Relaxed structures from a DFT study of Si on N's site in free-standing monolayer h-BN

They can include metastable forms and reference structures, such as a clean host or a free molecule. Learned potentials proposed many of the starting structures, and made any amorphous part.

A slab (B81N80Si, charge +1), relaxed in rev-vdW-DF2:
162
Lattice="22.5838 0 0 -11.2919 19.5581 0 0 0 16" pbc="T T F"
Si -0.043 1.432 6.936
B 1.426 2.273 8.006
B 2.52 0.061 8.44
N 2.579 1.498 8.362
N 1.331 3.658 8.369
N -1.197 3.517 8.46
B 0.058 4.325 8.45
N -8.816 16.707 8.548
B 12.512 17.423 8.549
N -10.099 18.936 8.451
B 21.243 2.075 8.565
B 3.82 2.208 8.619
B 20.09 4.297 8.56
B 2.567 4.377 8.624
N -2.486 5.743 8.56
N 0.018 5.76 8.583
B -3.75 6.492 8.619
B -1.24 6.493 8.591
N -3.753 7.941 8.625
N -1.247 7.939 8.644
B -5.011 8.681 8.647
B -2.503 8.675 8.643
N -5.017 10.132 8.644
N -6.28 12.321 8.645
B -7.535 13.051 8.646
N -7.546 14.51 8.621
B -8.8 15.237 8.611
B -6.285 15.226 8.637
N -6.295 16.682 8.633
B -7.543 17.411 8.579
N -7.55 18.867 8.57
B 11.165 19.534 8.561
B 5.022 0.02 8.677
N 5.042 1.464 8.739
N 3.807 3.647 8.689
N 18.837 3.592 8.71
B 17.57 4.334 8.748
N 2.534 5.807 8.746
N 17.578 5.775 8.68
B 1.273 6.512 8.688
B 16.318 6.512 8.718
N 1.26 7.954 8.745
N 16.319 7.959 8.682
B 0.004 8.679 8.713
B 15.062 8.692 8.712
N -2.509 10.125 8.673
N 15.058 10.143 8.682
B -6.272 10.866 8.653
B -3.764 10.858 8.663
B -1.257 10.855 8.729
B 13.804 10.872 8.711
N -3.771 12.31 8.682
N 13.798 12.326 8.681
B -5.025 13.042 8.663
B -2.516 13.035 8.734
B 12.544 13.049 8.713
N -5.033 14.496 8.67
N 12.536 14.509 8.672
B -3.774 15.215 8.724
B 11.283 15.222 8.738
N -3.778 16.666 8.746
N 11.275 16.691 8.698
B -5.028 17.395 8.701
N -5.027 18.845 8.732
B 7.528 0.007 8.816
B 6.298 2.187 8.834
B 5.055 4.367 8.823
N 15.067 5.791 8.793
B 3.788 6.534 8.837
B 13.81 6.521 8.816
N 13.81 7.97 8.775
B 2.515 8.689 8.825
B 12.555 8.698 8.807
N -0.002 10.126 8.756
N 12.552 10.149 8.774
B 1.251 10.857 8.824
B 11.298 10.872 8.814
N -1.262 12.305 8.764
N 11.294 12.326 8.789
B -0.009 13.031 8.827
B 10.038 13.043 8.845
N -2.521 14.486 8.761
N 10.035 14.5 8.842
B -1.265 15.208 8.824
B -2.519 17.386 8.815
N -2.516 18.836 8.846
B 10.033 0.001 8.899
N 20.049 1.413 8.904
N 7.539 1.454 8.864
N 10.042 1.45 8.92
B 8.794 2.18 8.908
B 11.295 2.176 8.936
B 13.797 2.174 8.946
B 16.297 2.17 8.938
B 18.79 2.16 8.877
N 6.297 3.633 8.874
N 8.798 3.628 8.929
N 11.302 3.625 8.93
N 13.809 3.622 8.906
N 16.32 3.614 8.851
B 15.06 4.345 8.851
B 7.55 4.358 8.918
B 10.051 4.353 8.931
B 12.554 4.35 8.906
N 5.04 5.81 8.874
N 7.545 5.805 8.933
N 10.052 5.802 8.926
N 12.558 5.798 8.875
B 6.295 6.533 8.918
B 8.799 6.529 8.932
B 11.304 6.526 8.892
N 3.774 7.974 8.869
N 6.286 7.978 8.93
N 8.796 7.977 8.926
N 11.304 7.975 8.868
B 5.03 8.699 8.912
B 7.541 8.701 8.932
B 10.049 8.7 8.892
N 2.508 10.134 8.856
N 5.022 10.144 8.924
N 7.536 10.148 8.931
N 10.046 10.15 8.874
B 3.763 10.861 8.906
B 6.277 10.867 8.938
B 8.79 10.871 8.905
N 1.247 12.305 8.858
N 3.758 12.309 8.931
N 8.786 12.321 8.903
B 2.501 13.031 8.913
B 7.526 13.035 8.944
N -0.011 14.481 8.859
N 2.498 14.48 8.944
B 1.242 15.205 8.918
B 8.773 15.202 8.93
N -1.266 16.659 8.851
N 1.243 16.655 8.942
B -0.011 17.382 8.908
B 10.011 17.366 8.866
N -0.008 18.831 8.926
N 9.994 18.83 8.897
B 12.537 -0.002 8.96
N 12.546 1.448 8.952
N 15.051 1.445 8.975
N 17.554 1.44 8.98
N 6.272 12.314 8.953
B 5.012 13.031 8.962
N 5.009 14.48 8.994
N 7.523 14.485 8.97
B 3.751 15.202 8.989
B 6.261 15.199 9.01
N 3.751 16.653 9.018
N 8.769 16.656 8.97
B 2.495 17.378 8.989
B 5 17.374 9.049
B 7.504 17.363 9.041
N 2.498 18.829 8.994
B 6.243 19.548 9.046
B 8.725 19.525 8.982
B 3.746 19.554 9.013
N 6.258 16.649 9.05
N 5.001 18.826 9.054
N 7.498 18.816 9.064

A slab (B81N80Si, net moment 1 μB), relaxed in rev-vdW-DF2:
162
Lattice="22.5838 0 0 -11.2919 19.5581 0 0 0 16" pbc="T T F"
Si 0 1.448 6.856
B 1.459 2.291 7.846
B 21.125 2.291 7.847
B 11.292 19.322 7.846
N 2.574 1.463 8.274
N 20.01 1.463 8.275
N -1.299 3.671 8.275
N 1.3 3.671 8.274
N -10.017 18.77 8.275
N 10.017 18.77 8.275
B 0 4.36 8.355
B -8.771 19.551 8.355
B 8.771 19.551 8.357
B 3.792 2.178 8.611
B 18.792 2.178 8.612
B 2.527 4.369 8.611
B 20.056 4.369 8.611
N 0 5.789 8.64
B 10.027 17.358 8.612
B 12.557 17.358 8.611
N -7.533 18.837 8.64
N 7.534 18.837 8.642
N 3.776 3.629 8.697
N 18.807 3.629 8.697
N 11.292 16.646 8.698
B 5.016 0.001 8.775
B 17.568 0.001 8.777
N 5.029 1.449 8.792
N 17.555 1.449 8.794
N -2.515 5.803 8.791
N 2.515 5.803 8.792
B -1.254 6.517 8.775
B 1.254 6.517 8.775
N -8.778 16.652 8.792
N 8.778 16.652 8.794
B -7.53 17.387 8.775
B 7.53 17.387 8.778
B 6.277 2.173 8.922
B 16.307 2.174 8.923
B 5.022 4.348 8.879
B 17.562 4.348 8.878
B -3.766 6.523 8.921
B 3.766 6.522 8.922
N -1.253 7.963 8.902
N 1.253 7.963 8.903
B 0 8.69 8.933
B -8.781 15.208 8.921
B 8.781 15.208 8.923
B 11.292 15.208 8.879
N -6.277 16.665 8.902
N 6.277 16.665 8.905
B -5.021 17.386 8.934
B 5.021 17.387 8.936
N -5.024 18.835 8.903
N 5.024 18.835 8.905
B 7.524 0 8.978
B 15.06 0 8.98
N 7.528 1.448 8.994
N 15.056 1.448 8.995
N 6.274 3.622 8.957
N 16.309 3.622 8.956
B 7.527 4.346 9.041
B 15.057 4.346 9.04
N 5.019 5.796 8.957
N 17.564 5.796 8.955
B 6.273 6.519 9.041
B 16.311 6.519 9.039
N -3.764 7.969 8.992
N 3.764 7.969 8.994
B -2.507 8.689 8.977
B 2.507 8.689 8.978
N -2.508 10.139 9.028
N 0 10.138 9.003
N 2.508 10.138 9.029
B -1.254 10.864 9.029
B 1.254 10.864 9.03
B 10.037 13.04 9.04
B 12.547 13.04 9.039
N -7.527 14.487 8.992
N -5.02 14.49 9.028
N 5.02 14.49 9.031
N 7.528 14.487 8.995
N 10.037 14.486 8.957
N 12.547 14.486 8.955
B -6.275 15.215 8.977
B -3.765 15.213 9.029
B 3.765 15.213 9.032
B 6.275 15.215 8.98
N -3.767 16.662 9.003
N 3.767 16.662 9.006
B -2.511 17.386 9.03
B 2.511 17.386 9.032
N -2.512 18.834 9.029
N 2.512 18.834 9.031
B 10.036 0 9.06
B 12.548 0 9.06
N 10.037 1.448 9.075
N 12.547 1.448 9.076
B 8.782 2.173 9.053
B 11.292 2.172 9.091
B 13.801 2.173 9.053
N 8.782 3.621 9.076
N 11.292 3.621 9.111
N 13.802 3.621 9.076
B 10.037 4.346 9.109
B 12.547 4.346 9.109
N 7.527 5.795 9.073
N 10.037 5.794 9.127
N 12.547 5.795 9.127
N 15.057 5.795 9.071
B 8.782 6.519 9.114
B 11.292 6.519 9.137
B 13.802 6.519 9.112
N 6.272 7.968 9.076
N 8.782 7.968 9.127
N 11.292 7.968 9.144
N 13.802 7.968 9.126
N 16.311 7.968 9.074
B -5.018 8.693 9.05
B 5.018 8.693 9.053
B 7.527 8.692 9.109
B 10.037 8.693 9.137
B 12.547 8.693 9.136
B 15.057 8.692 9.107
N -5.018 10.141 9.072
N 5.018 10.141 9.075
N 7.527 10.142 9.111
N 10.037 10.142 9.127
N 12.547 10.142 9.126
N 15.057 10.142 9.108
B -6.273 10.866 9.088
B -3.763 10.865 9.057
B 3.763 10.865 9.06
B 6.273 10.866 9.091
B 8.782 10.866 9.109
B 11.292 10.867 9.112
B 13.802 10.866 9.107
N -6.273 12.315 9.073
N -3.764 12.314 9.064
N -1.255 12.313 9.055
N 1.255 12.313 9.056
N 3.764 12.314 9.067
N 6.273 12.315 9.076
N 8.782 12.315 9.076
N 11.292 12.315 9.071
N 13.801 12.315 9.074
B -7.527 13.039 9.051
B -5.019 13.04 9.058
B -2.509 13.039 9.059
B 0 13.038 9.059
B 2.509 13.039 9.061
B 5.019 13.04 9.061
B 7.528 13.039 9.053
N -2.51 14.488 9.055
N 0 14.488 9.065
N 2.51 14.488 9.057
B -1.255 15.212 9.059
B 1.255 15.212 9.06
N -1.256 16.661 9.056
N 1.256 16.661 9.057
B 0 17.385 9.061
N 0 18.834 9.067

A slab (B81N80Si, charge -1), relaxed in rev-vdW-DF2:
162
Lattice="22.5838 0 0 -11.2919 19.5581 0 0 0 16" pbc="T T F"
Si 0.004 1.447 6.83
B 1.366 2.236 7.997
B 21.221 2.236 7.991
B 11.293 19.43 7.996
N 2.544 1.457 8.446
N 20.04 1.457 8.435
N -1.279 3.648 8.435
N 1.28 3.648 8.441
N -10.026 18.799 8.445
N 10.028 18.799 8.44
B 2.503 0.003 8.526
B 20.081 0.003 8.515
B 0 4.339 8.516
B 3.764 2.169 8.705
B 18.82 2.169 8.691
N 18.812 3.627 8.744
B -2.506 4.348 8.692
B 2.506 4.348 8.701
B -10.034 17.387 8.706
B 10.034 17.387 8.701
N 3.772 3.626 8.757
N 0 5.789 8.761
N 11.292 16.651 8.759
N -7.533 18.837 8.775
N 7.533 18.836 8.759
B 5.008 0.001 8.879
B 17.575 0.001 8.861
N 5.022 1.448 8.871
N 17.561 1.448 8.854
B 5.011 4.342 8.906
B 17.572 4.342 8.894
N -2.511 5.799 8.858
N 2.511 5.798 8.865
B -1.25 6.511 8.865
B 1.25 6.51 8.868
B 11.292 15.22 8.911
N -8.78 16.658 8.876
N 8.78 16.658 8.864
B -7.534 17.393 8.881
B 7.534 17.393 8.866
B 7.521 -0.001 9.049
B 15.063 -0.001 9.033
N 7.527 1.448 9.041
N 15.057 1.448 9.025
B 6.267 2.171 8.967
B 16.317 2.171 8.951
N 6.273 3.621 8.978
N 16.31 3.621 8.964
B 7.522 4.343 9.049
B 15.061 4.343 9.038
N 5.018 5.795 8.977
N 17.566 5.795 8.968
B -3.759 6.515 8.957
B 3.758 6.515 8.964
B 16.316 6.516 9.044
N -3.762 7.968 9.036
N -1.253 7.965 8.984
N 1.253 7.965 8.985
N 3.762 7.968 9.039
B -2.505 8.687 9.043
B 0 8.687 9.019
B 2.505 8.687 9.044
N 7.527 14.489 9.04
N 10.037 14.488 8.982
N 12.547 14.488 8.987
B -8.784 15.219 8.975
B 6.276 15.218 9.042
B 8.783 15.219 8.965
N -6.276 16.664 9.001
N 6.275 16.664 8.982
B -5.024 17.388 9.033
B 5.023 17.388 9.014
N -5.023 18.834 8.996
N 5.022 18.834 8.977
B 10.035 -0.001 9.119
B 12.549 -0.001 9.112
N 10.036 1.448 9.111
N 12.547 1.448 9.105
B 8.779 2.171 9.082
B 11.292 2.171 9.113
B 13.805 2.171 9.071
N 8.781 3.621 9.087
N 11.292 3.621 9.117
N 13.802 3.621 9.078
B 10.035 4.344 9.112
B 12.549 4.344 9.108
N 7.526 5.794 9.073
N 10.036 5.794 9.124
N 12.547 5.794 9.122
N 15.057 5.794 9.066
B 6.268 6.516 9.05
B 8.779 6.518 9.112
B 11.292 6.518 9.133
B 13.804 6.518 9.109
N 6.271 7.968 9.092
N 8.781 7.968 9.13
N 11.292 7.968 9.143
N 13.802 7.968 9.129
N 16.312 7.968 9.09
B -5.015 8.69 9.086
B 5.015 8.69 9.086
B 7.525 8.692 9.12
B 10.036 8.693 9.139
B 12.548 8.693 9.139
B 15.059 8.692 9.121
N -5.017 10.141 9.124
N -2.508 10.139 9.105
N 0 10.139 9.092
N 2.508 10.139 9.102
N 5.017 10.141 9.119
N 7.527 10.142 9.131
N 10.037 10.142 9.134
N 12.547 10.142 9.136
N 15.057 10.142 9.135
B -6.272 10.867 9.132
B -3.762 10.864 9.128
B -1.254 10.863 9.119
B 1.254 10.863 9.116
B 3.762 10.864 9.122
B 6.271 10.867 9.126
B 8.782 10.869 9.123
B 11.292 10.87 9.121
B 13.802 10.869 9.128
N -6.273 12.316 9.131
N -3.764 12.315 9.15
N 3.763 12.315 9.139
N 6.273 12.316 9.119
N 8.782 12.316 9.096
N 11.292 12.316 9.084
N 13.801 12.316 9.103
B -7.528 13.044 9.098
B -5.019 13.041 9.135
B 2.509 13.039 9.148
B 5.019 13.041 9.122
B 7.528 13.043 9.087
B 10.037 13.045 9.057
B 12.546 13.046 9.061
N -7.528 14.489 9.054
N -5.02 14.49 9.117
N 2.51 14.488 9.148
N 5.019 14.49 9.101
B -6.276 15.218 9.059
B -3.766 15.214 9.128
B 3.766 15.214 9.113
N -3.766 16.662 9.103
N 1.255 16.661 9.147
N 3.766 16.662 9.086
B -2.512 17.386 9.122
B 0 17.385 9.147
B 2.512 17.386 9.109
N -2.512 18.834 9.105
N 0 18.833 9.134
N 2.511 18.834 9.092
N -1.255 12.314 9.155
N 1.254 12.314 9.151
B -2.509 13.039 9.157
B 0 13.038 9.16
N -2.51 14.488 9.16
N 0 14.488 9.17
B -1.255 15.212 9.163
B 1.255 15.212 9.157
N -1.255 16.661 9.154
